Relaxed structures from a DFT study of Bi on Mo's site at the 1/2⟨111⟩ edge dislocation in Mo (Im-3m)

They can include metastable forms and reference structures, such as a clean host or a free molecule. Learned potentials proposed many of the starting structures, and made any amorphous part.

The defect in the dipole's cell (BiMo608), relaxed in PBEsol with the first 430 atoms held:
609
Lattice="39.4671 0 0 0.48 30.9928 -2.5555 0 0 7.6665" pbc="T T T"
Mo 0.737 15.525 -1.279
Mo 19.166 15.548 -1.276
Mo 3.352 15.666 -1.283
Mo 16.553 15.688 -1.271
Mo 5.978 15.79 -1.285
Mo 13.926 15.808 -1.269
Mo 8.623 15.868 -1.281
Mo 11.278 15.875 -1.274
Mo 0.596 20.058 -1.292
Mo 3.249 20.169 -1.292
Mo 16.651 20.191 -1.264
Mo 5.921 20.255 -1.288
Mo 8.605 20.305 -1.281
Mo 11.294 20.31 -1.274
Mo 13.979 20.27 -1.267
Mo 3.116 24.606 -1.279
Mo 16.776 24.633 -1.279
Mo 5.853 24.684 -1.278
Mo 8.585 24.732 -1.278
Mo 11.314 24.739 -1.277
Mo 14.043 24.704 -1.277
Mo 39.632 28.833 -1.274
Mo 2.982 28.958 -1.275
Mo 16.897 29.002 -1.282
Mo 5.782 29.067 -1.276
Mo 8.563 29.141 -1.276
Mo 14.105 29.103 -1.283
Mo 11.332 29.156 -1.281
Mo 7.921 9.15 -0.061
Mo 0.536 0.027 -0.001
Mo 17.433 0.123 -0.001
Mo 3.369 0.162 -0.002
Mo 6.193 0.287 -0.003
Mo 14.602 0.259 -0.001
Mo 8.998 0.365 -0.001
Mo 11.792 0.355 -0.001
Mo 26 4.092 0.002
Mo 28.751 4.053 -0.001
Mo 31.499 4.063 -0.003
Mo 34.255 4.121 -0.004
Mo 23.237 4.174 0.003
Mo 37.024 4.211 -0.005
Mo 0.342 4.321 -0.009
Mo 20.457 4.281 0.006
Mo 3.151 4.448 -0.015
Mo 17.654 4.41 0.012
Mo 6.005 4.602 -0.018
Mo 14.806 4.567 0.015
Mo 11.882 4.737 0
Mo 8.942 4.756 -0.001
Mo 26.061 8.509 -0.007
Mo 28.769 8.474 -0.003
Mo 31.477 8.481 0.001
Mo 34.185 8.527 0.005
Mo 23.36 8.578 -0.009
Mo 36.887 8.604 0.007
Mo 20.668 8.673 -0.008
Mo 39.581 8.703 0.005
Mo 2.783 8.817 0
Mo 17.996 8.785 -0.003
Mo 15.368 8.926 0.015
Mo 5.402 8.957 -0.021
Mo 10.372 9.237 0.008
Mo 28.786 12.909 -0.006
Mo 31.459 12.915 0.003
Mo 26.12 12.958 -0.013
Mo 34.122 12.977 0.009
Mo 23.472 13.054 -0.015
Mo 36.768 13.08 0.011
Mo 20.845 13.179 -0.012
Mo 39.395 13.207 0.009
Mo 2.541 13.349 0.006
Mo 18.233 13.32 -0.008
Mo 5.145 13.5 0.004
Mo 15.631 13.474 -0.004
Mo 7.76 13.626 0.002
Mo 13.021 13.609 -0.001
Mo 10.391 13.67 0
Mo 39.271 17.75 -0.011
Mo 2.426 17.883 -0.013
Mo 18.353 17.864 0.012
Mo 5.066 17.995 -0.012
Mo 15.719 17.981 0.014
Mo 7.724 18.072 -0.007
Mo 10.396 18.096 0.002
Mo 13.065 18.064 0.01
Mo 2.286 22.367 -0.008
Mo 15.813 22.448 0.007
Mo 4.986 22.452 -0.007
Mo 7.693 22.509 -0.004
Mo 10.401 22.529 0.001
Mo 13.109 22.507 0.004
Mo 2.124 26.756 0.004
Mo 4.898 26.854 0.002
Mo 7.657 26.924 0.001
Mo 10.407 26.95 0
Mo 13.156 26.926 -0.003
Mo 15.914 26.857 -0.004
Mo 38.594 30.931 -0.001
Mo 12.836 9.119 0.058
Mo 4.847 6.682 1.25
Mo 7.726 6.818 1.226
Mo 22.242 2.038 1.281
Mo 36.157 2.006 1.274
Mo 38.969 2.127 1.272
Mo 19.421 2.17 1.283
Mo 2.33 2.26 1.269
Mo 16.58 2.319 1.285
Mo 5.179 2.408 1.269
Mo 8.033 2.543 1.271
Mo 13.721 2.477 1.281
Mo 10.875 2.571 1.279
Mo 25.12 6.316 1.276
Mo 27.85 6.268 1.276
Mo 30.578 6.262 1.276
Mo 33.309 6.298 1.277
Mo 22.385 6.396 1.278
Mo 36.044 6.367 1.277
Mo 19.643 6.496 1.283
Mo 38.785 6.46 1.275
Mo 2.066 6.567 1.267
Mo 16.886 6.612 1.296
Mo 14.068 6.742 1.31
Mo 11.056 6.852 1.3
Mo 27.882 10.699 1.27
Mo 30.571 10.69 1.277
Mo 33.258 10.725 1.284
Mo 22.534 10.842 1.262
Mo 25.2 10.752 1.264
Mo 35.934 10.801 1.29
Mo 38.594 10.906 1.29
Mo 1.764 11.03 1.288
Mo 19.887 10.957 1.265
Mo 17.268 11.093 1.27
Mo 4.369 11.178 1.281
Mo 14.681 11.264 1.281
Mo 6.945 11.353 1.271
Mo 12.107 11.42 1.286
Mo 9.524 11.462 1.274
Mo 35.846 15.293 1.283
Mo 22.646 15.356 1.27
Mo 38.463 15.43 1.279
Mo 20.036 15.499 1.276
Mo 1.608 15.573 1.275
Mo 17.425 15.642 1.284
Mo 4.225 15.71 1.271
Mo 6.857 15.822 1.271
Mo 14.804 15.772 1.287
Mo 9.509 15.879 1.276
Mo 12.163 15.86 1.284
Mo 1.477 20.097 1.264
Mo 4.138 20.201 1.263
Mo 14.872 20.248 1.29
Mo 17.538 20.157 1.291
Mo 6.814 20.276 1.27
Mo 9.502 20.311 1.276
Mo 12.19 20.302 1.284
Mo 1.288 24.542 1.279
Mo 4.029 24.635 1.277
Mo 17.689 24.604 1.276
Mo 6.765 24.704 1.276
Mo 9.495 24.739 1.278
Mo 12.223 24.732 1.278
Mo 14.953 24.684 1.278
Mo 1.106 28.876 1.282
Mo 3.917 28.997 1.28
Mo 17.833 28.961 1.272
Mo 6.712 29.097 1.28
Mo 12.255 29.145 1.275
Mo 15.033 29.074 1.272
Mo 9.486 29.154 1.278
Mo 37.95 4.246 2.55
Mo 1.275 4.361 2.545
Mo 4.096 4.495 2.539
Mo 6.971 4.659 2.537
Mo 26.964 8.493 2.55
Mo 21.564 8.639 2.547
Mo 24.26 8.552 2.547
Mo 6.254 9.014 2.521
Mo 8.748 9.203 2.507
Mo 27.007 12.936 2.544
Mo 24.353 13.019 2.54
Mo 21.718 13.135 2.542
Mo 19.102 13.271 2.546
Mo 0.676 17.796 2.544
Mo 3.303 17.923 2.542
Mo 5.95 18.025 2.544
Mo 0.491 22.3 2.548
Mo 3.185 22.398 2.547
Mo 5.887 22.475 2.549
Mo 1.48 0.072 2.554
Mo 18.378 0.075 2.554
Mo 4.312 0.206 2.554
Mo 15.544 0.216 2.554
Mo 7.13 0.321 2.553
Mo 12.727 0.331 2.556
Mo 9.93 0.373 2.554
Mo 24.16 4.143 2.558
Mo 26.917 4.074 2.557
Mo 29.666 4.051 2.554
Mo 32.417 4.078 2.552
Mo 35.176 4.148 2.552
Mo 21.386 4.243 2.561
Mo 18.592 4.365 2.566
Mo 15.761 4.51 2.57
Mo 12.871 4.684 2.567
Mo 9.923 4.78 2.555
Mo 29.671 8.472 2.554
Mo 32.38 8.492 2.558
Mo 35.087 8.55 2.561
Mo 37.787 8.635 2.562
Mo 1.008 8.739 2.56
Mo 18.882 8.746 2.551
Mo 3.665 8.86 2.552
Mo 16.235 8.876 2.562
Mo 13.665 9.045 2.599
Mo 11.18 9.222 2.593
Mo 29.677 12.905 2.552
Mo 32.348 12.93 2.561
Mo 35.006 13.008 2.566
Mo 37.646 13.12 2.566
Mo 0.801 13.253 2.564
Mo 3.409 13.399 2.561
Mo 16.498 13.422 2.551
Mo 6.015 13.547 2.559
Mo 13.892 13.569 2.553
Mo 8.635 13.652 2.557
Mo 11.269 13.661 2.556
Mo 19.227 17.82 2.566
Mo 16.6 17.945 2.569
Mo 13.952 18.041 2.567
Mo 8.614 18.086 2.55
Mo 11.287 18.092 2.56
Mo 16.712 22.421 2.562
Mo 8.596 22.52 2.553
Mo 11.304 22.526 2.557
Mo 14.012 22.491 2.56
Mo 39.732 26.682 2.562
Mo 3.05 26.791 2.558
Mo 16.837 26.826 2.55
Mo 5.819 26.882 2.557
Mo 8.574 26.938 2.556
Mo 11.323 26.948 2.554
Mo 14.074 26.907 2.552
Mo 39.539 30.976 2.555
Mo 37.092 2.045 3.829
Mo 20.364 2.124 3.837
Mo 0.443 2.17 3.827
Mo 3.277 2.308 3.824
Mo 17.53 2.267 3.84
Mo 14.674 2.425 3.839
Mo 6.132 2.458 3.825
Mo 8.98 2.568 3.826
Mo 11.822 2.555 3.837
Mo 26.031 6.296 3.831
Mo 28.759 6.262 3.831
Mo 31.488 6.269 3.831
Mo 34.22 6.318 3.832
Mo 23.297 6.366 3.832
Mo 36.957 6.397 3.832
Mo 0.233 6.494 3.828
Mo 20.558 6.461 3.835
Mo 2.987 6.605 3.816
Mo 17.809 6.572 3.845
Mo 5.788 6.724 3.801
Mo 8.73 6.847 3.791
Mo 26.093 10.73 3.821
Mo 28.778 10.691 3.827
Mo 31.467 10.697 3.834
Mo 34.152 10.747 3.842
Mo 23.421 10.809 3.817
Mo 36.823 10.834 3.845
Mo 20.767 10.916 3.819
Mo 39.476 10.945 3.845
Mo 18.138 11.045 3.824
Mo 2.636 11.076 3.842
Mo 5.231 11.236 3.833
Mo 15.54 11.203 3.832
Mo 7.805 11.399 3.826
Mo 12.967 11.376 3.841
Mo 10.387 11.468 3.835
Mo 36.719 15.337 3.837
Mo 20.905 15.451 3.829
Mo 39.334 15.478 3.833
Mo 2.48 15.62 3.828
Mo 18.296 15.595 3.837
Mo 15.679 15.732 3.841
Mo 5.101 15.752 3.825
Mo 7.739 15.848 3.828
Mo 13.045 15.837 3.841
Mo 10.394 15.881 3.835
Mo 2.362 20.134 3.819
Mo 18.423 20.121 3.846
Mo 5.028 20.23 3.821
Mo 15.762 20.221 3.846
Mo 7.709 20.293 3.827
Mo 10.398 20.313 3.834
Mo 13.085 20.288 3.841
Mo 2.202 24.575 3.833
Mo 4.942 24.661 3.832
Mo 7.675 24.72 3.832
Mo 10.405 24.741 3.833
Mo 13.133 24.72 3.833
Mo 15.864 24.66 3.832
Mo 2.045 28.918 3.836
Mo 18.771 28.919 3.827
Mo 4.851 29.034 3.835
Mo 15.964 29.04 3.828
Mo 7.638 29.122 3.835
Mo 13.179 29.128 3.829
Mo 10.409 29.159 3.832
Mo 15.018 6.695 3.86
Mo 12.106 6.833 3.881
Mo 19.324 0.027 5.11
Mo 2.425 0.117 5.11
Mo 5.254 0.248 5.109
Mo 16.488 0.17 5.109
Mo 8.065 0.348 5.109
Mo 13.663 0.298 5.111
Mo 10.86 0.369 5.109
Mo 25.081 4.116 5.113
Mo 27.834 4.061 5.111
Mo 30.582 4.054 5.108
Mo 33.335 4.097 5.107
Mo 22.313 4.207 5.115
Mo 36.099 4.179 5.106
Mo 19.526 4.322 5.119
Mo 38.878 4.283 5.103
Mo 2.211 4.403 5.099
Mo 5.047 4.546 5.093
Mo 16.71 4.458 5.126
Mo 13.843 4.626 5.127
Mo 7.948 4.712 5.099
Mo 10.895 4.772 5.108
Mo 25.16 8.528 5.103
Mo 27.866 8.482 5.106
Mo 30.574 8.474 5.11
Mo 33.283 8.508 5.114
Mo 22.462 8.607 5.102
Mo 35.988 8.576 5.117
Mo 19.774 8.708 5.104
Mo 38.685 8.668 5.117
Mo 1.898 8.776 5.114
Mo 17.114 8.829 5.112
Mo 4.54 8.907 5.101
Mo 14.512 8.981 5.139
Mo 7.095 9.082 5.061
Mo 9.574 9.234 5.087
Mo 27.895 12.919 5.101
Mo 30.568 12.907 5.111
Mo 25.235 12.986 5.096
Mo 33.236 12.951 5.118
Mo 35.888 13.042 5.121
Mo 22.594 13.093 5.096
Mo 19.972 13.224 5.099
Mo 38.521 13.163 5.121
Mo 1.672 13.3 5.119
Mo 4.277 13.45 5.115
Mo 17.365 13.37 5.104
Mo 14.762 13.523 5.107
Mo 6.886 13.59 5.114
Mo 12.146 13.64 5.111
Mo 9.513 13.667 5.112
Mo 38.4 17.703 5.101
Mo 1.55 17.84 5.099
Mo 20.099 17.774 5.12
Mo 17.478 17.906 5.124
Mo 4.184 17.96 5.098
Mo 14.837 18.013 5.123
Mo 6.836 18.051 5.101
Mo 9.504 18.094 5.109
Mo 12.177 18.081 5.118
Mo 1.388 22.334 5.103
Mo 4.085 22.426 5.103
Mo 17.611 22.392 5.118
Mo 6.79 22.494 5.105
Mo 9.499 22.527 5.11
Mo 12.207 22.519 5.113
Mo 14.913 22.471 5.117
Mo 1.196 26.72 5.116
Mo 3.974 26.824 5.113
Mo 17.761 26.792 5.105
Mo 6.739 26.905 5.112
Mo 9.491 26.947 5.111
Mo 12.239 26.94 5.108
Mo 14.993 26.884 5.107
Mo 37.65 30.886 5.111
Mo 20.75 30.972 5.11
Mo 12.011 9.179 5.168
Mo 6.746 6.771 6.35
Mo 35.223 1.969 6.385
Mo 21.304 2.08 6.392
Mo 38.03 2.085 6.383
Mo 1.385 2.214 6.382
Mo 18.477 2.218 6.394
Mo 4.227 2.357 6.38
Mo 15.628 2.372 6.396
Mo 7.084 2.505 6.384
Mo 12.77 2.521 6.391
Mo 9.927 2.575 6.386
Mo 24.209 6.34 6.387
Mo 26.94 6.28 6.386
Mo 29.668 6.26 6.387
Mo 32.398 6.281 6.387
Mo 35.132 6.341 6.387
Mo 21.472 6.427 6.389
Mo 37.871 6.428 6.387
Mo 1.149 6.53 6.381
Mo 18.727 6.533 6.397
Mo 3.913 6.644 6.367
Mo 15.956 6.653 6.412
Mo 13.098 6.794 6.433
Mo 9.837 6.851 6.375
Mo 26.987 10.712 6.378
Mo 29.674 10.688 6.385
Mo 32.363 10.709 6.392
Mo 24.31 10.779 6.374
Mo 35.044 10.772 6.399
Mo 21.649 10.878 6.373
Mo 37.71 10.868 6.401
Mo 0.888 10.987 6.401
Mo 19.011 11 6.377
Mo 3.505 11.125 6.396
Mo 16.403 11.146 6.383
Mo 6.089 11.297 6.385
Mo 13.826 11.325 6.396
Mo 8.665 11.438 6.381
Mo 11.248 11.452 6.396
Mo 21.775 15.403 6.383
Mo 37.592 15.383 6.391
Mo 27.892 24.12 -1.358
Mo 29.671 19.512 -1.281
Mo 27.087 19.598 -1.295
Mo 32.259 19.611 -1.268
Mo 24.516 19.78 -1.28
Mo 34.837 19.774 -1.285
Mo 21.921 19.946 -1.269
Mo 37.435 19.926 -1.292
Mo 19.3 20.082 -1.265
Mo 25.037 24.291 -1.306
Mo 34.327 24.285 -1.262
Mo 22.255 24.425 -1.289
Mo 37.101 24.398 -1.265
Mo 0.378 24.506 -1.277
Mo 19.512 24.54 -1.281
Mo 28.256 28.443 -1.284
Mo 31.121 28.455 -1.28
Mo 25.409 28.564 -1.279
Mo 33.969 28.571 -1.27
Mo 22.543 28.734 -1.286
Mo 36.812 28.705 -1.27
Mo 19.711 28.875 -1.283
Mo 31.492 24.152 -1.249
Mo 30.253 26.321 -0.066
Mo 28.8 17.329 -0.003
Mo 31.437 17.347 -0.005
Mo 26.17 17.413 -0.003
Mo 34.056 17.459 -0.007
Mo 23.564 17.564 0.002
Mo 36.662 17.604 -0.008
Mo 20.964 17.724 0.007
Mo 28.839 21.717 -0.036
Mo 31.317 21.786 0.03
Mo 26.355 21.919 -0.035
Mo 33.814 21.993 0.012
Mo 23.807 22.107 -0.007
Mo 36.409 22.143 -0.004
Mo 21.176 22.253 0.007
Mo 39.067 22.26 -0.008
Mo 18.503 22.36 0.007
Mo 27.193 26.302 -0.017
Mo 33.163 26.381 0.018
Mo 24.3 26.493 -0.019
Mo 36.003 26.519 0.014
Mo 21.481 26.633 -0.008
Mo 38.808 26.644 0.007
Mo 18.685 26.757 -0.007
Mo 30.148 30.631 0.001
Mo 27.351 30.666 0
Mo 32.95 30.693 0.001
Mo 24.529 30.782 0.001
Mo 35.772 30.809 0
Mo 21.696 30.924 0
Mo 25.931 24.23 1.24
Mo 25.043 1.923 1.28
Mo 27.821 1.857 1.281
Mo 30.587 1.852 1.276
Mo 33.366 1.913 1.276
Mo 27.909 15.133 1.269
Mo 30.565 15.119 1.277
Mo 25.265 15.219 1.266
Mo 33.216 15.18 1.283
Mo 30.541 19.528 1.287
Mo 27.944 19.551 1.258
Mo 33.123 19.65 1.282
Mo 25.366 19.704 1.269
Mo 35.7 19.827 1.269
Mo 22.787 19.894 1.283
Mo 20.177 20.039 1.29
Mo 38.308 19.972 1.263
Bi 29.191 24.133 1.291
Mo 32.494 24.187 1.323
Mo 35.248 24.324 1.298
Mo 23.188 24.384 1.262
Mo 38.019 24.435 1.282
Mo 20.422 24.504 1.273
Mo 29.211 28.443 1.279
Mo 26.35 28.525 1.268
Mo 32.067 28.485 1.291
Mo 34.918 28.616 1.286
Mo 23.495 28.681 1.271
Mo 37.756 28.749 1.284
Mo 20.652 28.829 1.271
Mo 34.927 17.504 2.549
Mo 37.53 17.654 2.546
Mo 27.175 21.828 2.518
Mo 24.668 22.053 2.546
Mo 37.291 22.186 2.548
Mo 25.255 26.434 2.542
Mo 22.417 26.588 2.543
Mo 19.614 26.72 2.548
Mo 29.679 17.323 2.551
Mo 27.044 17.375 2.553
Mo 32.313 17.375 2.551
Mo 24.433 17.514 2.557
Mo 21.832 17.671 2.561
Mo 29.664 21.705 2.568
Mo 32.137 21.866 2.59
Mo 34.668 22.045 2.564
Mo 22.061 22.21 2.56
Mo 19.398 22.326 2.563
Mo 28.153 26.343 2.626
Mo 31.222 26.268 2.576
Mo 34.118 26.434 2.578
Mo 36.939 26.561 2.565
Mo 28.284 30.643 2.556
Mo 31.08 30.642 2.557
Mo 25.475 30.737 2.556
Mo 33.892 30.728 2.555
Mo 36.714 30.849 2.555
Mo 22.641 30.877 2.556
Mo 28.742 1.846 3.834
Mo 25.969 1.896 3.837
Mo 31.511 1.865 3.831
Mo 34.294 1.941 3.832
Mo 23.178 1.997 3.835
Mo 28.794 15.119 3.828
Mo 31.45 15.133 3.834
Mo 26.144 15.185 3.82
Mo 34.094 15.213 3.84
Mo 23.515 15.303 3.823
Mo 28.814 19.521 3.828
Mo 31.4 19.562 3.842
Mo 26.23 19.66 3.818
Mo 33.974 19.718 3.832
Mo 23.652 19.839 3.837
Mo 36.566 19.878 3.822
Mo 21.051 19.995 3.845
Mo 39.183 20.015 3.819
Mo 26.925 24.19 3.813
Mo 24.106 24.342 3.822
Mo 36.184 24.36 3.847
Mo 21.339 24.467 3.822
Mo 38.929 24.472 3.837
Mo 18.598 24.573 3.832
Mo 30.165 28.427 3.843
Mo 27.299 28.484 3.84
Mo 33.008 28.514 3.836
Mo 24.446 28.629 3.827
Mo 35.868 28.662 3.842
Mo 21.597 28.782 3.826
Mo 38.696 28.792 3.838
Mo 30.516 24.097 3.926
Mo 33.391 24.24 3.867
Mo 27.918 17.345 5.107
Mo 30.561 17.326 5.107
Mo 33.187 17.414 5.105
Mo 25.299 17.46 5.111
Mo 22.7 17.621 5.115
Mo 35.793 17.556 5.104
Mo 28.028 21.789 5.062
Mo 30.472 21.75 5.143
Mo 32.962 21.933 5.134
Mo 25.527 21.992 5.091
Mo 35.534 22.097 5.11
Mo 22.94 22.164 5.113
Mo 38.176 22.223 5.104
Mo 20.29 22.29 5.117
Mo 29.206 26.209 5.114
Mo 32.197 26.326 5.127
Mo 26.218 26.371 5.1
Mo 23.359 26.542 5.1
Mo 35.06 26.478 5.124
Mo 37.876 26.603 5.121
Mo 20.545 26.679 5.102
Mo 29.217 30.628 5.112
Mo 26.41 30.705 5.116
Mo 32.018 30.67 5.109
Mo 23.588 30.828 5.113
Mo 34.829 30.766 5.11
Mo 29.663 1.846 6.387
Mo 26.895 1.873 6.392
Mo 32.435 1.883 6.387
Mo 24.109 1.961 6.392
Mo 29.68 15.114 6.385
Mo 27.026 15.155 6.379
Mo 32.334 15.153 6.394
Mo 24.39 15.26 6.376
Mo 34.971 15.252 6.394
